Relaxed surfaces of PBeNO2 (Cm)

Miller indices refer to the conventional cell with roughly a = 9.5 Å, b = 2.7 Å, c = 4.4 Å, beta = 118.3°. A slab's termination, or an adsorbate's site, needn't be the most stable one. Unless it was free, the lattice is the bulk crystal's, which may come from another functional.

A (40-1) slab (6 Be, 6 N, 12 O and 6 P atoms), relaxed in r2SCAN with the first 12 atoms held:
30
Lattice="2.7203 0 0 1.3602 7.6359 0 0 0 28.0455" pbc="T T F"
O 1.36 2.879 11.476
N 2.72 6.309 11.695
O 2.72 0.773 12.331
P 1.36 6.826 12.443
Be 1.36 1.701 12.509
O 1.36 6.504 13.913
N 1.36 2.297 14.132
O 2.72 4.397 14.768
P 2.72 2.814 14.881
Be 1.36 5.325 14.947
O 2.72 2.492 16.351
N 1.36 5.921 16.57
N 1.36 6.652 6.77
O 1.36 1.128 7.504
P 2.72 7.058 7.481
Be 2.72 1.694 8.008
O 2.72 6.849 8.996
N 2.72 2.723 9.247
O 1.36 4.796 9.9
P 1.36 3.244 10.029
Be 2.72 5.758 10.085
O 1.36 0.385 17.224
P 2.72 6.454 17.322
Be 2.72 1.343 17.483
O 2.72 6.063 18.778
N 2.72 1.9 19.036
Be 2.72 4.703 19.496
O 1.36 3.989 19.704
P 1.36 2.281 19.921
O 1.36 1.982 21.333

A (001) slab (8 Be, 8 N, 16 O and 8 P atoms), relaxed in r2SCAN with the first 18 atoms held:
40
Lattice="5.0758 0 0 -1.4579 5.2417 0 0 0 28.8637" pbc="T T F"
N 3.311 0.921 11.349
N 2.582 3.542 11.349
O 0.831 1.643 11.719
O 0.102 4.264 11.719
P 2.267 2.042 11.924
P 1.538 4.663 11.924
O 2.496 2.106 13.493
O 1.767 4.727 13.493
Be 2.76 0.768 14.432
Be 2.031 3.389 14.432
N 1.247 0.347 15.155
N 0.518 2.968 15.155
O 3.843 1.069 15.525
O 3.114 3.69 15.525
P 0.203 1.468 15.73
P -0.526 4.089 15.73
O 0.432 1.532 17.299
O -0.297 4.153 17.299
N 0.482 1.637 7.604
Be 1.802 3.621 7.603
O 2.55 4.939 7.573
N -0.014 4.161 7.685
O 2.979 2.516 7.75
P 0.325 0.107 8.05
P -0.619 2.686 8.098
O 0.261 0.072 9.668
O -0.55 2.667 9.712
Be -0.243 1.339 10.585
Be -0.971 3.968 10.589
Be 0.671 0.188 18.205
Be -0.049 2.808 18.21
N 3.484 2.379 18.914
N 2.747 5.001 18.906
O 1.723 0.487 19.362
O 1.007 3.096 19.359
P 3.169 0.893 19.501
P 2.452 3.493 19.502
O 3.446 0.953 21.078
O 2.736 3.589 21.075
Be 2.589 4.956 21.478

A (31-2) slab (14 Be, 14 N, 28 O and 14 P atoms), relaxed in r2SCAN with the first 24 atoms held:
70
Lattice="4.8873 0 0 1.6597 12.3224 0 0 0 25.41" pbc="T T F"
P 4.677 1.835 11.056
P 3.063 7.996 11.056
N 5.107 3.408 11.192
N 3.493 9.569 11.192
Be 2.27 0.41 11.635
Be 5.544 6.571 11.635
O 0.788 0.913 11.703
O 4.061 7.074 11.703
O 3.321 1.669 11.864
O 1.708 7.83 11.864
P 0.547 3.835 12.738
P 3.82 9.996 12.738
N 0.977 5.408 12.873
N 4.25 11.569 12.873
Be 3.027 2.41 13.316
Be 1.414 8.571 13.316
O 1.545 2.913 13.385
O 4.818 9.074 13.385
O 4.079 3.669 13.546
O 2.465 9.83 13.546
P 1.304 5.835 14.419
P 4.577 11.996 14.419
N 3.348 1.247 14.555
N 1.734 7.408 14.555
O 3.666 10.563 6.148
O 5.94 9.787 7.074
Be 2.555 10.054 7.165
P 4.699 10.665 7.286
O 5.093 3.402 7.591
O 2.61 2.842 7.684
N 5.154 12.135 7.735
P 1.595 3.928 7.774
N 1.826 5.436 7.896
Be 4.03 2.403 8.195
O 3.667 10.07 8.387
P 5.562 12.211 9.273
P 2.241 5.998 9.401
N 4.354 1.481 9.494
N 2.734 7.474 9.542
O 1.744 11.245 9.725
O 3.187 4.879 9.918
Be 3.249 10.686 9.893
O 0.865 5.809 10.191
O 4.281 11.993 10.175
Be 4.61 4.729 10.363
O 2.298 4.898 15.021
O 5.595 11.07 15.025
Be 3.775 4.354 15.07
Be 2.185 10.59 15.054
O 4.82 5.643 15.178
O 3.252 11.797 15.24
P 1.827 7.874 16.11
P 3.72 1.698 16.167
N 4.042 3.287 16.292
N 2.415 9.367 16.253
Be 4.507 6.36 16.578
O 4.76 0.789 16.764
O 2.825 6.892 16.754
O 5.352 7.711 16.755
Be 1.328 0.145 16.885
O 2.375 1.458 16.999
P 3.063 9.769 17.71
P 4.366 3.936 17.905
N 4.302 5.521 17.974
N 3.297 11.226 17.982
Be 2.115 2.642 18.094
Be 3.412 6.899 18.221
O 0.853 3.39 18.251
O 3.291 8.527 18.587
O 3.349 3.201 18.78
